Relaxed structures from a DFT study of CH3NH adsorbed on Ru(10-11)

They can include metastable forms and reference structures, such as a clean host or a free molecule. Learned potentials proposed many of the starting structures, and made any amorphous part.

A slab (CH4NRu56), relaxed in rev-vdW-DF2 with the first 28 atoms held:
62
Lattice="9.7555 0 0 -4.8777 9.4871 0 0 0 22.5" pbc="T T F"
Ru 3.493 0 6
Ru 8.371 1.355 6
Ru 3.493 2.711 6
Ru -1.385 4.066 6
Ru 3.493 5.421 6
Ru -1.385 6.777 6
Ru 3.493 8.132 6
Ru 0.866 0 6.343
Ru 5.743 1.355 6.343
Ru 0.866 2.711 6.343
Ru 5.744 4.066 6.343
Ru 0.866 5.421 6.343
Ru 5.744 6.777 6.343
Ru 0.866 8.132 6.343
Ru 7.241 0 8.058
Ru 2.363 1.355 8.058
Ru 7.241 2.711 8.058
Ru 2.363 4.066 8.058
Ru -2.515 5.421 8.058
Ru 2.363 6.777 8.058
Ru -2.515 8.132 8.058
Ru 4.614 0 8.401
Ru -0.264 1.355 8.401
Ru 4.614 2.711 8.401
Ru -0.264 4.066 8.401
Ru 4.614 5.421 8.401
Ru -0.264 6.777 8.401
Ru 4.614 8.132 8.401
Ru 1.225 5.43 10.148
Ru 1.225 0.005 10.152
Ru 6.102 1.367 10.153
Ru 1.231 2.721 10.153
Ru 6.112 4.072 10.161
Ru 6.112 6.787 10.161
Ru 1.231 8.138 10.153
Ru 8.353 0.013 10.486
Ru 3.476 1.355 10.485
Ru 8.355 2.72 10.484
Ru 3.483 4.068 10.477
Ru -1.405 5.426 10.492
Ru 3.483 6.786 10.476
Ru -1.401 8.135 10.484
Ru 5.016 0.002 12.143
Ru 0.139 1.368 12.142
Ru 5.019 2.719 12.139
Ru 0.156 4.067 12.137
Ru 4.971 5.429 12.126
Ru 0.155 6.788 12.136
Ru 5.018 8.137 12.138
Ru 2.346 0 12.425
Ru 7.224 1.369 12.428
Ru 2.358 2.714 12.431
Ru 2.345 5.428 12.425
Ru 2.358 8.143 12.432
Ru 7.237 4.045 12.506
Ru -2.52 6.815 12.512
N -2.324 5.426 14.064
H -1.356 5.423 14.406
H 5.463 5.431 14.842
C 6.502 5.428 15.207
H 6.651 4.529 15.827
H -3.1 6.325 15.828

A slab (CH4NRu56), relaxed in rev-vdW-DF2 with the first 28 atoms held:
62
Lattice="9.7555 0 0 -4.8777 9.4871 0 0 0 22.5" pbc="T T F"
Ru 3.493 0 6
Ru 8.371 1.355 6
Ru 3.493 2.711 6
Ru -1.385 4.066 6
Ru 3.493 5.421 6
Ru -1.385 6.777 6
Ru 3.493 8.132 6
Ru 0.866 0 6.343
Ru 5.743 1.355 6.343
Ru 0.866 2.711 6.343
Ru 5.744 4.066 6.343
Ru 0.866 5.421 6.343
Ru 5.744 6.777 6.343
Ru 0.866 8.132 6.343
Ru 7.241 0 8.058
Ru 2.363 1.355 8.058
Ru 7.241 2.711 8.058
Ru 2.363 4.066 8.058
Ru -2.515 5.421 8.058
Ru 2.363 6.777 8.058
Ru -2.515 8.132 8.058
Ru 4.614 0 8.401
Ru -0.264 1.355 8.401
Ru 4.614 2.711 8.401
Ru -0.264 4.066 8.401
Ru 4.614 5.421 8.401
Ru -0.264 6.777 8.401
Ru 4.614 8.132 8.401
Ru 1.21 8.14 10.103
Ru 6.104 1.352 10.151
Ru 1.221 2.719 10.152
Ru 6.096 4.074 10.155
Ru 1.228 5.441 10.151
Ru 6.107 6.792 10.155
Ru -3.652 9.485 10.155
Ru 3.466 1.36 10.485
Ru 8.353 2.715 10.485
Ru 3.474 4.069 10.48
Ru -1.408 5.429 10.484
Ru 3.478 6.795 10.496
Ru -1.399 8.138 10.486
Ru 3.476 9.481 10.504
Ru 0.147 1.375 12.136
Ru 5.007 2.712 12.143
Ru 0.125 4.077 12.141
Ru 5.027 5.413 12.133
Ru 0.168 6.794 12.146
Ru 0.167 9.483 12.144
Ru 4.983 8.129 12.222
Ru 2.367 0.002 12.429
Ru 7.218 1.395 12.425
Ru 2.343 2.723 12.425
Ru 7.224 4.07 12.425
Ru 2.34 5.4 12.422
Ru -2.503 6.783 12.432
Ru 2.346 8.139 12.556
N 3.869 8.184 13.984
H 3.932 9.124 14.39
H 3.938 6.172 14.631
C 3.97 7.187 15.06
H 4.925 7.302 15.601
H 3.135 7.296 15.771

A slab (CH4NRu56), relaxed in rev-vdW-DF2 with the first 28 atoms held:
62
Lattice="9.7555 0 0 -4.8777 9.4871 0 0 0 22.5" pbc="T T F"
Ru 3.493 0 6
Ru 8.371 1.355 6
Ru 3.493 2.711 6
Ru -1.385 4.066 6
Ru 3.493 5.421 6
Ru -1.385 6.777 6
Ru 3.493 8.132 6
Ru 0.866 0 6.343
Ru 5.743 1.355 6.343
Ru 0.866 2.711 6.343
Ru 5.744 4.066 6.343
Ru 0.866 5.421 6.343
Ru 5.744 6.777 6.343
Ru 0.866 8.132 6.343
Ru 7.241 0 8.058
Ru 2.363 1.355 8.058
Ru 7.241 2.711 8.058
Ru 2.363 4.066 8.058
Ru -2.515 5.421 8.058
Ru 2.363 6.777 8.058
Ru -2.515 8.132 8.058
Ru 4.614 0 8.401
Ru -0.264 1.355 8.401
Ru 4.614 2.711 8.401
Ru -0.264 4.066 8.401
Ru 4.614 5.421 8.401
Ru -0.264 6.777 8.401
Ru 4.614 8.132 8.401
Ru 1.224 5.429 10.145
Ru 1.224 0.003 10.152
Ru 6.102 1.369 10.153
Ru 1.228 2.723 10.157
Ru 6.112 4.072 10.162
Ru 6.112 6.788 10.162
Ru 1.228 8.137 10.157
Ru 8.352 0.014 10.487
Ru 3.474 1.355 10.485
Ru 8.353 2.719 10.484
Ru 3.482 4.067 10.477
Ru -1.407 5.426 10.489
Ru 3.481 6.789 10.475
Ru -1.402 8.136 10.483
Ru 5.015 0.003 12.144
Ru 0.139 1.368 12.143
Ru 5.017 2.723 12.142
Ru 0.15 4.063 12.138
Ru 4.967 5.429 12.117
Ru 0.15 6.792 12.138
Ru 5.015 8.133 12.142
Ru 7.223 1.37 12.427
Ru 2.357 2.715 12.432
Ru 2.348 5.428 12.421
Ru 2.357 8.142 12.433
Ru -2.533 9.484 12.424
Ru 7.24 4.047 12.512
Ru -2.516 6.813 12.517
N -2.399 5.427 14.085
H -0.33 5.431 14.524
H 6.469 5.429 14.599
C -1.294 5.423 15.06
H -1.335 4.518 15.688
H -1.343 6.317 15.703
